Relaxed point defects in CuZn2GaTe4 (I-4)

Each is one defect in a periodic cell, named by the atoms that it adds and removes. Nearby atoms may have rearranged, and its site needn't be the most stable one. Unless it was free, the lattice is the bulk crystal's, which may come from another functional.

One Te vacancy (Cu6Ga6Te23Zn12, charge +2), relaxed in r2SCAN:
47
Lattice="3.0344 -9.1032 -6.0682 3.0344 9.1032 -6.0682 9.1032 -3.0344 6.0682" pbc="T T T"
Zn 6.07 -3.071 -9.16
Zn 5.686 3.377 -8.752
Ga 9.453 -0.39 -8.73
Te 4.46 -4.488 -7.581
Te 7.56 -1.592 -7.507
Te 4.5 1.474 -7.524
Zn 6.389 -5.72 -6.451
Cu 9.095 -3.069 -6.051
Cu 3.044 3.027 -6.089
Zn 6.092 0.027 -5.999
Zn 12.135 -0.013 -5.992
Cu 9.106 3.024 -6.044
Zn 6.047 6.04 -6.037
Te 13.694 -4.51 -4.578
Te 10.571 -1.564 -4.583
Te 4.519 -1.543 -4.603
Te 7.648 1.552 -4.579
Te 4.529 4.479 -4.592
Te 7.62 -4.539 -4.532
Ga 6.046 -3.004 -3.053
Ga 12.111 -3.044 -3.062
Zn 3.013 0.014 -3.08
Ga 6.117 3.036 -3.05
Zn 9.167 -6.121 -3.05
Zn 9.108 -0.006 -3.01
Ga 12.109 3.056 -3.038
Te 10.624 -10.576 -1.504
Te 4.613 -4.576 -1.46
Te 10.646 -4.578 -1.494
Te 1.527 -1.503 -1.496
Te 7.533 -1.491 -1.481
Te 4.612 1.463 -1.516
Te 10.676 1.487 -1.485
Te 7.558 4.589 -1.479
Te 7.57 -7.54 -1.445
Cu 11.811 5.78 -0.365
Cu 12.137 -6.019 -0.007
Zn 9.094 -3.035 -0.024
Cu 6.105 0.026 -0.006
Zn 9.134 3.045 -0.031
Te 4.609 -1.484 1.434
Te 10.649 -1.488 1.439
Te 7.589 1.492 1.442
Te 10.643 -7.502 1.451
Te 7.56 -4.576 1.462
Zn 6.096 -3.059 3.03
Ga 9.117 -0.021 2.971

One Te vacancy (Cu6Ga6Te23Zn12, charge -2), relaxed in r2SCAN:
47
Lattice="3.0344 -9.1032 -6.0682 3.0344 9.1032 -6.0682 9.1032 -3.0344 6.0682" pbc="T T T"
Zn 6.091 -3.025 -9.046
Te 4.594 -4.609 -7.525
Te 7.666 -1.511 -7.549
Te 4.591 1.546 -7.54
Cu 3.065 -3.125 -6.092
Cu 3.09 3.067 -6.062
Zn 4.93 -7.22 -5.99
Cu 9.052 -3.111 -6.014
Zn 6.084 -0.086 -6.047
Te 7.469 -4.644 -4.666
Te 13.839 -4.389 -4.629
Te 4.535 -1.599 -4.573
Te 10.61 -1.585 -4.594
Te 7.64 1.554 -4.602
Te 4.584 4.545 -4.586
Zn 9.061 -5.986 -3.071
Ga 6.177 -3.069 -3.057
Ga 5.385 -8.374 -2.989
Zn 3.47 -6.436 -3.011
Ga 12.207 -3.023 -3.039
Zn 3.128 0.018 -3.032
Zn 9.132 0.004 -3.038
Ga 6.051 2.98 -3.001
Te 10.64 -10.604 -1.597
Te 7.61 -7.543 -1.48
Te 4.655 -4.558 -1.461
Te 10.722 -4.589 -1.495
Te 1.525 -1.492 -1.508
Te 7.573 -1.462 -1.461
Te 10.71 1.513 -1.498
Te 7.564 4.613 -1.513
Te 4.523 1.539 -1.417
Cu 0.145 0.194 -0.124
Zn 9.142 -9.094 -0.006
Cu 6.159 -6.053 0.009
Zn 3.127 -2.954 0.043
Zn 9.159 -3.023 -0.026
Cu 6.026 0.009 0.002
Zn 9.183 3.136 -0.022
Te 7.586 1.558 1.413
Te 10.832 -7.735 1.527
Te 7.617 -4.556 1.501
Te 10.687 -1.46 1.47
Te 4.39 -1.239 1.543
Zn 5.96 -2.901 2.917
Ga 9.228 -6.121 2.988
Ga 9.13 0.109 2.995

One Te vacancy (Cu6Ga6Te23Zn12, charge +1, atomic moments summing to 0.6 μB), relaxed in r2SCAN:
47
Lattice="3.0344 -9.1032 -6.0682 3.0344 9.1032 -6.0682 9.1032 -3.0344 6.0682" pbc="T T T"
Zn 6.118 -3.036 -9.076
Zn 5.722 3.363 -8.752
Te 4.473 -4.507 -7.564
Te 7.661 -1.572 -7.54
Te 4.521 1.47 -7.505
Zn 6.381 -5.761 -6.414
Cu 3.04 -3.008 -6.05
Zn 6.139 -0.067 -6.05
Cu 3.059 3.031 -6.077
Cu 9.109 -3.09 -6.049
Zn 12.098 -0.019 -6.046
Zn 6.118 6.058 -6.014
Te 13.698 -4.533 -4.553
Te 4.53 -1.552 -4.586
Te 10.583 -1.578 -4.586
Te 7.649 1.534 -4.6
Te 4.539 4.499 -4.583
Te 7.63 -4.544 -4.526
Ga 5.942 -9.002 -3.135
Ga 12.126 -3.039 -3.05
Zn 3.022 0.006 -3.057
Ga 6.122 3.025 -3.061
Zn 9.136 -6.142 -2.986
Ga 6.06 -3.019 -3.037
Zn 9.111 -0.012 -3.022
Ga 12.11 3.054 -3.037
Te 10.643 -10.596 -1.486
Te 7.553 -7.58 -1.477
Te 10.669 -4.587 -1.484
Te 1.537 -1.524 -1.487
Te 7.558 -1.503 -1.478
Te 4.634 1.449 -1.501
Te 10.676 1.479 -1.48
Te 7.571 4.571 -1.48
Te 4.639 -4.596 -1.443
Cu 11.833 5.761 -0.331
Cu 6.133 -6.1 0.024
Zn 9.109 -3.053 -0.012
Cu 6.094 -0.034 0.019
Zn 9.123 3.025 -0.004
Te 10.63 -7.534 1.453
Te 7.549 -4.555 1.489
Te 4.57 -1.453 1.483
Te 10.661 -1.492 1.452
Te 7.572 1.478 1.463
Zn 6.05 -2.999 3.029
Ga 9.116 -0.026 2.984

One Te vacancy (Cu6Ga6Te23Zn12, charge -1, atomic moments summing to 0.7 μB), relaxed in r2SCAN:
47
Lattice="3.0344 -9.1032 -6.0682 3.0344 9.1032 -6.0682 9.1032 -3.0344 6.0682" pbc="T T T"
Zn 6.087 -3.065 -8.966
Zn 5.794 3.362 -8.823
Te 7.707 -1.476 -7.631
Te 4.542 1.528 -7.512
Te 4.605 -4.697 -7.44
Cu 3.117 -3.07 -6.147
Zn 6.174 -0.06 -6.084
Cu 9.02 -3.092 -6.046
Cu 3.064 3.057 -6.038
Zn 5.121 -7.322 -5.864
Te 7.471 -4.655 -4.695
Te 13.839 -4.424 -4.587
Te 4.567 -1.564 -4.622
Te 10.586 -1.574 -4.622
Te 7.635 1.568 -4.577
Te 4.558 4.527 -4.551
Ga 5.784 -8.735 -3.431
Zn 9.064 -6.004 -3.089
Ga 6.177 -3.058 -3.119
Ga 12.18 -3.008 -3.078
Zn 3.145 0.018 -3.048
Zn 9.14 0.008 -3.042
Ga 6.055 2.999 -2.971
Te 7.551 -7.548 -1.56
Te 10.686 -10.601 -1.491
Te 4.659 -4.556 -1.467
Te 10.721 -4.584 -1.529
Te 1.567 -1.489 -1.481
Te 7.597 -1.495 -1.499
Te 10.699 1.516 -1.477
Te 7.565 4.595 -1.465
Te 4.543 1.497 -1.397
Zn 9.047 -9.09 -0.063
Cu 0.184 0.146 -0.058
Cu 6.144 -6.094 0.003
Zn 9.177 -3.026 -0.035
Cu 6.104 -0.002 -0.03
Zn 9.181 3.115 0.015
Zn 3.122 -3.012 0.074
Te 10.641 -7.519 1.418
Te 7.599 1.534 1.439
Te 7.582 -4.54 1.47
Te 10.672 -1.473 1.497
Te 4.593 -1.406 1.506
Ga 9.121 -6.02 3.034
Zn 6.058 -2.989 3.033
Ga 9.134 0.089 3.029

One Te vacancy (Cu6Ga6Te23Zn12, charge -3, atomic moments summing to 0.6 μB), loosely relaxed in r2SCAN:
47
Lattice="3.0344 -9.1032 -6.0682 3.0344 9.1032 -6.0682 9.1032 -3.0344 6.0682" pbc="T T T"
Zn 6.101 -3.049 -8.997
Te 4.677 1.583 -7.623
Te 4.572 -4.601 -7.482
Te 7.685 -1.535 -7.531
Cu 3.052 -3.082 -6.073
Zn 6.091 -0.067 -6.08
Cu 3.141 3.044 -6.108
Cu 9.057 -3.117 -5.993
Zn 4.716 -7.225 -5.703
Te 7.479 -4.645 -4.63
Te 13.821 -4.416 -4.589
Te 4.54 -1.559 -4.56
Te 10.632 -1.576 -4.595
Te 7.634 1.564 -4.599
Te 4.58 4.537 -4.576
Zn 3.578 -6.553 -3.406
Ga 5.615 -8.543 -3.175
Zn 9.139 0.013 -3.057
Zn 9.053 -5.997 -3.021
Ga 6.15 -3.082 -3.035
Ga 12.219 -2.992 -3.005
Zn 3.124 0.047 -2.996
Ga 6.034 2.962 -2.958
Te 10.623 -10.578 -1.585
Te 4.61 -4.614 -1.533
Te 10.713 -4.554 -1.482
Te 1.522 -1.477 -1.483
Te 7.57 -1.443 -1.478
Te 10.711 1.515 -1.499
Te 7.579 4.609 -1.492
Te 7.612 -7.542 -1.438
Te 4.45 1.588 -1.351
Zn 9.158 -9.027 0.026
Cu 6.12 -6.03 -0.006
Zn 3.152 -3.013 0.01
Zn 9.149 -2.987 -0.015
Cu 6.022 0.045 -0.029
Zn 9.187 3.119 -0.01
Te 7.573 1.568 1.434
Te 7.589 -4.53 1.473
Te 10.699 -1.437 1.468
Te 4.48 -1.337 1.504
Te 10.771 -7.633 1.551
Zn 5.994 -2.933 2.934
Ga 9.192 -6.066 2.979
Ga 9.138 0.121 3.011
Cu 9.142 -2.902 5.923

One Ga vacancy (Cu6Ga5Te24Zn12, charge -3), loosely relaxed in r2SCAN:
47
Lattice="3.0344 -9.1032 -6.0682 3.0344 9.1032 -6.0682 9.1032 -3.0344 6.0682" pbc="T T T"
Cu 6.067 0.002 -12.132
Zn 6.138 -3.1 -9.2
Ga 9.117 -0.041 -9.104
Zn 6.061 3.025 -9.05
Te 7.629 -1.57 -7.559
Te 4.533 -4.526 -7.54
Te 4.51 1.543 -7.489
Zn 6.122 -6.196 -6.141
Cu 9.188 -3.07 -6.112
Cu 3.046 -3.025 -6.069
Zn 6.207 0.035 -6.009
Cu 9.071 2.96 -6.029
Cu 3.046 3.127 -6.032
Zn 5.924 6.025 -5.986
Te 4.516 -7.619 -4.558
Te 7.604 -4.518 -4.62
Te 13.685 -4.521 -4.575
Te 10.602 -1.553 -4.582
Te 4.531 -1.535 -4.586
Te 7.536 1.619 -4.508
Te 4.589 4.437 -4.501
Zn 9.109 -6.077 -3.075
Zn 9.046 0.076 -3.134
Ga 6.054 -3.055 -3.033
Ga 12.176 -3.005 -3.04
Ga 12.101 3.043 -3.023
Zn 3.104 0.064 -2.932
Zn 9.001 6.003 -2.924
Te 4.665 1.571 -1.568
Te 7.456 4.479 -1.572
Te 10.658 -10.64 -1.493
Te 7.558 -7.554 -1.493
Te 10.655 -4.563 -1.492
Te 1.471 -1.481 -1.5
Te 7.538 -1.483 -1.489
Te 10.631 1.493 -1.49
Te 4.573 -4.566 -1.438
Zn 9.059 3.16 -0.087
Zn 9.106 -9.104 -0.003
Zn 9.084 -3.016 0.01
Cu 5.985 0.028 -0.033
Te 7.574 1.485 1.438
Te 10.648 -7.546 1.493
Te 7.534 -4.578 1.477
Te 4.577 -1.507 1.473
Te 10.658 -1.476 1.479
Ga 9.116 0.022 3.025

One Ga vacancy (Cu6Ga5Te24Zn12, charge -2, atomic moments summing to 0.7 μB), relaxed in r2SCAN:
47
Lattice="3.0344 -9.1032 -6.0682 3.0344 9.1032 -6.0682 9.1032 -3.0344 6.0682" pbc="T T T"
Zn 6.138 -3.103 -9.171
Ga 9.111 -0.028 -9.1
Zn 6.063 3.026 -9.058
Te 4.537 -4.528 -7.539
Te 7.638 -1.57 -7.549
Te 4.505 1.539 -7.502
Zn 6.129 -6.202 -6.135
Cu 9.191 -3.076 -6.112
Cu 3.043 -3.029 -6.069
Cu 15.165 -3.034 -6.062
Zn 6.184 0.037 -6.002
Cu 9.073 2.969 -6.043
Cu 3.033 3.109 -6.039
Zn 5.965 6.036 -5.996
Te 4.517 -7.62 -4.563
Te 7.609 -4.524 -4.622
Te 13.693 -4.523 -4.57
Te 10.599 -1.559 -4.583
Te 4.527 -1.537 -4.591
Te 7.56 1.621 -4.528
Te 4.576 4.442 -4.542
Zn 9.103 -6.08 -3.072
Zn 9.053 0.066 -3.105
Ga 6.06 -3.048 -3.045
Ga 12.161 -3.025 -3.025
Ga 12.11 3.043 -3.023
Zn 3.102 0.052 -2.925
Zn 9.02 6.016 -2.935
Te 4.671 1.589 -1.602
Te 7.466 4.487 -1.592
Te 10.659 -10.639 -1.488
Te 7.557 -7.557 -1.486
Te 4.583 -4.565 -1.452
Te 10.644 -4.574 -1.484
Te 1.469 -1.483 -1.485
Te 7.533 -1.475 -1.492
Te 10.622 1.507 -1.475
Zn 9.107 -9.105 0.003
Zn 9.081 -3.016 0.016
Cu 5.976 0.036 -0.048
Zn 9.037 3.165 -0.049
Te 7.563 1.477 1.442
Te 10.648 -7.547 1.494
Te 7.537 -4.58 1.479
Te 4.581 -1.49 1.473
Te 10.653 -1.482 1.484
Ga 9.114 0.019 3.029

One interstitial Te atom (Cu6Ga6Te25Zn12, charge -2), loosely relaxed in r2SCAN:
49
Lattice="3.0344 -9.1032 -6.0682 3.0344 9.1032 -6.0682 9.1032 -3.0344 6.0682" pbc="T T T"
Ga 9.113 -0.107 -8.988
Zn 6.184 -3.411 -8.743
Te 7.584 -1.603 -7.463
Te 4.542 1.583 -7.52
Te 4.731 -4.783 -7.045
Cu 3.143 -3.076 -5.998
Cu 9.149 -3.026 -6.021
Zn 6.041 -0.002 -6.044
Zn 12.168 -0.038 -6.047
Cu 9.08 3.043 -6.021
Zn 5.969 5.983 -6.04
Zn 6.384 -6.203 -5.756
Te 13.368 -3.54 -5.189
Te 7.559 1.58 -4.568
Te 4.485 4.425 -4.553
Te 4.514 -1.508 -4.529
Te 10.443 -1.388 -4.539
Te 4.665 -7.653 -4.444
Te 7.762 -4.472 -4.424
Te 13.058 -6.215 -3.933
Ga 12.1 -2.864 -3.076
Zn 2.907 0.043 -3.098
Zn 3.063 -6.078 -3.024
Ga 6.061 -3.031 -3.034
Zn 8.963 0.042 -2.998
Ga 12.092 3.003 -3.012
Ga 6.057 3.054 -3.008
Zn 9.156 -6.12 -2.936
Te 10.789 -10.367 -1.659
Te 4.496 1.453 -1.568
Te 4.577 -4.57 -1.453
Te 10.77 -4.603 -1.458
Te 1.467 -1.506 -1.471
Te 10.612 1.436 -1.496
Te 7.565 4.584 -1.469
Te 7.526 -7.58 -1.397
Te 7.51 -1.542 -1.434
Cu 5.707 -0.28 -0.17
Cu 0.281 0.35 -0.205
Zn 8.729 2.673 -0.101
Zn 9.154 -3.107 -0.033
Cu 12.104 -0.049 0.004
Te 6.955 1.336 1.291
Te 10.57 -1.48 1.438
Te 10.657 -7.542 1.513
Te 7.556 -4.583 1.502
Te 4.461 -1.65 1.547
Ga 9.169 0.461 2.816
Zn 6.18 -2.97 3.122

One interstitial Te atom (Cu6Ga6Te25Zn12, charge -1, atomic moments summing to 0.6 μB), loosely relaxed in r2SCAN:
49
Lattice="3.0344 -9.1032 -6.0682 3.0344 9.1032 -6.0682 9.1032 -3.0344 6.0682" pbc="T T T"
Ga 9.115 -0.084 -9.01
Zn 6.301 -3.393 -8.728
Te 4.536 1.575 -7.526
Te 7.623 -1.576 -7.445
Te 4.681 -4.752 -7.101
Zn 12.133 -0.005 -6.067
Cu 3.092 -3.063 -6.01
Cu 9.148 -3.043 -6.018
Zn 6.031 -0.01 -6.045
Cu 9.077 3.044 -6.033
Zn 5.984 5.992 -6.038
Zn 6.305 -6.242 -5.79
Te 13.312 -3.627 -5.188
Te 10.433 -1.381 -4.555
Te 7.57 1.559 -4.584
Te 4.512 4.408 -4.555
Te 4.6 -7.671 -4.459
Te 7.702 -4.487 -4.475
Te 4.503 -1.524 -4.544
Te 13.182 -6.113 -3.875
Ga 12.052 -2.83 -3.06
Zn 2.938 0.03 -3.072
Zn 3.042 -6.064 -3.029
Zn 9.135 -6.086 -2.969
Ga 6.047 -3.037 -3.031
Zn 8.97 0.048 -2.988
Ga 6.065 3.01 -3.024
Ga 12.093 3.017 -3.022
Te 10.737 -10.416 -1.626
Te 4.568 -4.574 -1.461
Te 10.739 -4.58 -1.471
Te 1.47 -1.513 -1.474
Te 4.529 1.44 -1.526
Te 10.632 1.437 -1.495
Te 7.528 4.556 -1.484
Te 7.521 -7.553 -1.431
Te 7.51 -1.542 -1.445
Cu 0.226 0.286 -0.197
Cu 5.799 -0.231 -0.1
Zn 8.822 2.731 -0.097
Zn 9.13 -3.089 -0.025
Cu 12.109 -0.049 0.009
Te 7.106 1.346 1.344
Te 10.634 -7.544 1.5
Te 7.546 -4.582 1.497
Te 4.476 -1.624 1.541
Te 10.583 -1.477 1.459
Ga 9.191 0.382 2.873
Zn 6.138 -3.004 3.113

One interstitial Ga atom (Cu6Ga7Te24Zn12, charge +3), relaxed in r2SCAN:
49
Lattice="3.0344 -9.1032 -6.0682 3.0344 9.1032 -6.0682 9.1032 -3.0344 6.0682" pbc="T T T"
Zn 6.287 -3.063 -9.095
Ga 9.117 -0.018 -9.073
Te 4.638 -4.672 -7.575
Te 7.618 -1.506 -7.501
Te 4.547 1.622 -7.539
Cu 9.101 -3.005 -6.087
Zn 6.032 0.026 -6.052
Cu 9.079 3.022 -6.08
Zn 6.217 -6.261 -5.841
Te 4.495 -1.583 -4.659
Te 7.61 -4.457 -4.611
Te 10.55 -1.485 -4.647
Te 7.587 1.563 -4.606
Te 4.561 4.501 -4.637
Te 4.484 -7.654 -4.515
Te 13.625 -4.532 -4.524
Zn 3.034 -5.972 -3.051
Ga 12.114 -2.785 -3.052
Zn 9.094 0.057 -3.069
Ga 6.067 3.029 -3.054
Zn 8.926 -6.031 -3.021
Ga 6.025 -3.028 -3.039
Zn 3.033 -0.086 -3.03
Zn 9.074 6.02 -3.016
Ga 12.147 -6.063 -2.894
Te 7.536 -7.562 -1.453
Te 4.605 -4.57 -1.475
Te 10.558 -4.414 -1.516
Te 1.493 -1.536 -1.457
Te 7.569 -1.467 -1.522
Te 4.57 1.488 -1.505
Te 10.697 1.471 -1.523
Te 7.488 4.581 -1.47
Te 10.605 -10.719 -1.424
Cu 12.153 -6.06 -0.249
Zn 9.114 3.028 -0.189
Cu 5.983 -0.079 -0.091
Cu 0.108 0.045 -0.069
Zn 9.118 -9.067 -0.003
Zn 3.095 -3.029 0.008
Cu 12.136 0.018 -0.007
Zn 8.878 -2.906 0.209
Te 10.688 -7.502 1.383
Te 10.715 -1.537 1.444
Te 7.506 -4.639 1.513
Te 4.605 -1.473 1.517
Te 7.63 1.47 1.556
Ga 9.147 -6.075 3.001
Ga 9.149 -0.246 3.062

Te in place of one Cu atom (Cu5Ga6Te25Zn12, charge +3), loosely relaxed in r2SCAN:
48
Lattice="3.0344 -9.1032 -6.0682 3.0344 9.1032 -6.0682 9.1032 -3.0344 6.0682" pbc="T T T"
Zn 6.183 -3.123 -9.034
Ga 9.188 -0.095 -8.997
Zn 5.962 3.12 -9.018
Te 4.498 -4.506 -7.526
Te 7.614 -1.546 -7.517
Te 4.518 1.541 -7.521
Zn 6.172 -5.975 -6.172
Cu 9.09 -3.042 -6.061
Te 3.036 9.093 -6.063
Zn 6.069 0.004 -6.049
Zn 12.038 0.068 -5.95
Cu 9.09 3.025 -6.048
Zn 6.155 5.97 -5.962
Te 7.629 -4.507 -4.567
Te 4.537 -1.566 -4.607
Te 10.554 -1.568 -4.584
Te 7.612 1.545 -4.597
Te 4.524 4.478 -4.598
Te 4.717 -7.423 -4.405
Te 13.456 -4.745 -4.389
Zn 3.144 0.102 -3.133
Ga 6.088 3.018 -3.053
Ga 12.045 2.953 -3.107
Zn 9.02 5.984 -3.118
Zn 9.107 -6.06 -3.026
Ga 6.082 -3.02 -3.032
Zn 9.064 -0.008 -3.039
Ga 12.041 -2.949 -2.939
Te 10.429 -10.408 -1.687
Te 1.717 -1.698 -1.67
Te 7.546 -7.532 -1.461
Te 4.614 -4.592 -1.48
Te 10.63 -4.578 -1.452
Te 7.538 -1.483 -1.473
Te 4.615 1.497 -1.482
Te 10.651 1.451 -1.488
Te 7.509 4.603 -1.496
Zn 9.01 2.966 -0.153
Cu 12.136 -6.037 -0.005
Zn 9.074 -3.025 -0.019
Cu 6.081 0.011 -0.018
Cu 12.136 -0.004 -0.007
Te 10.661 -7.539 1.446
Te 4.586 -1.455 1.45
Te 10.647 -1.491 1.445
Te 7.553 -4.585 1.46
Te 7.537 1.498 1.457
Ga 9.196 0.083 2.929

Te in place of one Cu atom (Cu5Ga6Te25Zn12, charge +1), loosely relaxed in r2SCAN:
48
Lattice="3.0344 -9.1032 -6.0682 3.0344 9.1032 -6.0682 9.1032 -3.0344 6.0682" pbc="T T T"
Zn 6.209 -3.152 -9.038
Ga 9.244 -0.09 -9.027
Zn 6.041 3.125 -8.974
Te 4.529 -4.562 -7.542
Te 7.659 -1.553 -7.542
Te 4.53 1.516 -7.537
Zn 6.191 -6.048 -6.165
Cu 3.045 -3.048 -6.089
Cu 9.126 -3.048 -6.072
Zn 6.094 -0.009 -6.073
Cu 3.05 3.02 -6.088
Cu 9.073 3.054 -6.067
Zn 12.077 0.071 -5.995
Te 14.617 -2.468 -5.505
Te 7.669 -4.527 -4.594
Te 4.576 -1.597 -4.645
Te 10.598 -1.58 -4.593
Te 7.634 1.533 -4.609
Te 4.553 4.499 -4.643
Te 13.447 -4.799 -4.36
Te 4.813 -7.385 -4.312
Zn 9.014 5.945 -3.171
Zn 3.071 -0.094 -3.094
Zn 9.108 -0.023 -3.051
Ga 6.07 2.997 -3.089
Zn 9.129 -6.091 -3.034
Ga 6.099 -3.051 -3.048
Ga 12.045 -3.029 -2.931
Te 10.373 -10.4 -1.797
Te 1.492 -1.503 -1.575
Te 7.56 -1.493 -1.496
Te 4.603 1.447 -1.541
Te 10.705 1.454 -1.537
Te 7.519 4.568 -1.52
Te 7.537 -7.507 -1.444
Te 10.597 -4.595 -1.41
Te 4.609 -4.514 -1.427
Zn 9.059 2.944 -0.182
Zn 2.984 -2.981 -0.078
Zn 9.05 -3.029 0.021
Cu 6.08 -0.004 -0.034
Te 4.565 -1.49 1.405
Te 10.694 -1.525 1.431
Te 7.568 1.478 1.426
Te 10.699 -7.58 1.46
Te 7.572 -4.637 1.47
Ga 9.211 0.023 2.903
Ga 9.17 -6.09 2.997

Te in place of one Cu atom (Cu5Ga6Te25Zn12, charge +2, atomic moments summing to 0.6 μB), loosely relaxed in r2SCAN:
48
Lattice="3.0344 -9.1032 -6.0682 3.0344 9.1032 -6.0682 9.1032 -3.0344 6.0682" pbc="T T T"
Zn 6.076 -3.05 -9.078
Ga 9.184 -0.104 -8.984
Zn 5.94 3.093 -8.967
Te 4.494 -4.528 -7.53
Te 7.604 -1.56 -7.521
Te 4.471 1.524 -7.495
Zn 6.166 -5.979 -6.112
Cu 9.106 -3.019 -6.069
Zn 6.08 0.014 -6.066
Cu 9.082 3.001 -6.028
Zn 12.012 0.051 -5.919
Zn 6.136 5.919 -5.929
Te 7.655 -4.482 -4.564
Te 4.56 -1.579 -4.641
Te 7.599 1.534 -4.566
Te 4.48 4.469 -4.559
Te 13.6 -4.567 -4.525
Te 10.543 -1.572 -4.541
Te 4.749 -7.388 -4.307
Zn 3.133 0.027 -3.134
Ga 12.049 2.905 -3.101
Zn 8.991 5.968 -3.148
Zn 9.105 -6.067 -3.028
Ga 6.071 -3.031 -3.032
Ga 12.09 -3.024 -2.988
Zn 9.047 -0.022 -2.997
Ga 6.056 3.007 -3.029
Te 10.32 -10.398 -1.704
Te 1.761 -1.82 -1.704
Te 4.616 -4.612 -1.458
Te 10.645 -4.599 -1.453
Te 4.574 1.476 -1.474
Te 10.629 1.451 -1.459
Te 7.505 4.596 -1.496
Te 7.545 -7.538 -1.443
Te 7.518 -1.505 -1.448
Te 0.384 0.352 -0.405
Zn 9.082 3.065 -0.082
Cu 12.128 -6.075 0.002
Zn 9.09 -3.045 -0.017
Cu 6.076 0.021 -0.008
Cu 12.09 -0.027 0.032
Te 4.557 -1.464 1.431
Te 7.543 1.545 1.42
Te 10.662 -7.588 1.454
Te 7.561 -4.611 1.467
Te 10.603 -1.508 1.504
Ga 9.1 0.093 2.954

Cu in place of one Te atom (Cu7Ga6Te23Zn12, charge -1), relaxed in r2SCAN:
48
Lattice="3.0344 -9.1032 -6.0682 3.0344 9.1032 -6.0682 9.1032 -3.0344 6.0682" pbc="T T T"
Zn 6.139 -2.941 -9.127
Zn 6.306 2.836 -9.013
Ga 8.821 0.294 -8.883
Te 4.509 -4.492 -7.666
Te 4.567 1.525 -7.485
Te 7.661 -1.617 -7.403
Zn 5.173 -6.805 -6.465
Zn 6.077 -0.074 -6.004
Zn 12.168 -0.038 -5.991
Cu 3.068 3.062 -6.048
Cu 9.041 -3.218 -5.916
Te 13.904 -4.275 -4.659
Te 7.398 -4.742 -4.642
Te 4.518 -1.627 -4.589
Te 7.628 1.547 -4.566
Te 4.576 4.549 -4.594
Te 10.583 -1.621 -4.55
Cu 4.47 -7.825 -4.441
Zn 9.04 -6.044 -3.066
Ga 6.127 -3.107 -3.061
Zn 3.092 -0.01 -3.096
Ga 12.212 -3.037 -3.016
Zn 9.113 -0.009 -3.005
Ga 6.074 3.032 -3.008
Te 10.605 -10.558 -1.62
Te 10.683 -4.601 -1.507
Te 1.525 -1.461 -1.504
Te 7.523 -1.485 -1.469
Te 4.531 1.511 -1.494
Te 10.706 1.509 -1.485
Te 7.57 4.618 -1.482
Te 7.633 -7.55 -1.363
Te 4.632 -4.566 -1.418
Cu 0.343 0.479 -0.294
Cu 12.124 -6.146 -0.02
Zn 9.128 -3.026 -0.042
Zn 3.097 -2.947 0.041
Cu 6.022 0.026 -0.002
Zn 9.249 3.184 -0.015
Cu 6.124 -6.057 0.053
Te 7.57 1.609 1.356
Te 10.785 -7.688 1.544
Te 7.609 -4.56 1.506
Te 10.647 -1.461 1.453
Te 4.446 -1.288 1.557
Zn 5.988 -2.959 2.948
Ga 9.053 0.115 2.913
Ga 9.195 -6.094 3.017

Cu in place of one Te atom (Cu7Ga6Te23Zn12, charge -3), loosely relaxed in r2SCAN:
48
Lattice="3.0344 -9.1032 -6.0682 3.0344 9.1032 -6.0682 9.1032 -3.0344 6.0682" pbc="T T T"
Zn 6.157 -2.986 -9.029
Te 4.505 -4.533 -7.587
Te 7.721 -1.607 -7.431
Te 4.537 1.563 -7.433
Zn 5.039 -6.965 -6.393
Cu 3.237 -8.704 -6.281
Zn 6.118 -0.067 -6.06
Zn 12.163 0.032 -6.002
Cu 3.061 3.086 -6.004
Cu 9.05 -3.201 -5.907
Te 7.421 -4.713 -4.608
Te 13.926 -4.302 -4.597
Te 4.537 -1.58 -4.578
Te 10.629 -1.613 -4.554
Te 7.676 1.535 -4.602
Te 4.582 4.57 -4.571
Cu 4.338 -7.866 -4.362
Zn 3.165 -6.282 -3.17
Ga 5.929 -8.903 -3.122
Zn 9.036 -6.029 -3.03
Ga 6.101 -3.12 -3.034
Ga 12.243 -3.003 -2.982
Zn 3.103 0.014 -3.043
Zn 9.159 0.006 -3.033
Ga 6.098 2.997 -2.995
Te 10.581 -10.561 -1.585
Te 4.572 -4.605 -1.471
Te 10.691 -4.573 -1.505
Te 7.564 -1.469 -1.511
Te 1.503 -1.441 -1.484
Te 10.695 1.534 -1.468
Te 7.608 4.626 -1.465
Te 7.611 -7.576 -1.422
Te 4.497 1.564 -1.443
Cu 6.06 0.057 -0.057
Cu 12.123 -6.102 0.002
Cu 6.11 -6.049 -0.007
Zn 3.128 -2.976 0.006
Zn 9.139 -2.997 -0.037
Zn 9.254 3.201 0.025
Te 7.561 1.631 1.38
Te 7.597 -4.558 1.454
Te 4.638 -1.443 1.481
Te 10.629 -1.436 1.495
Te 10.683 -7.571 1.55
Ga 9.159 -6.038 3.012
Zn 6.058 -3.011 2.953
Ga 9.028 0.121 2.957
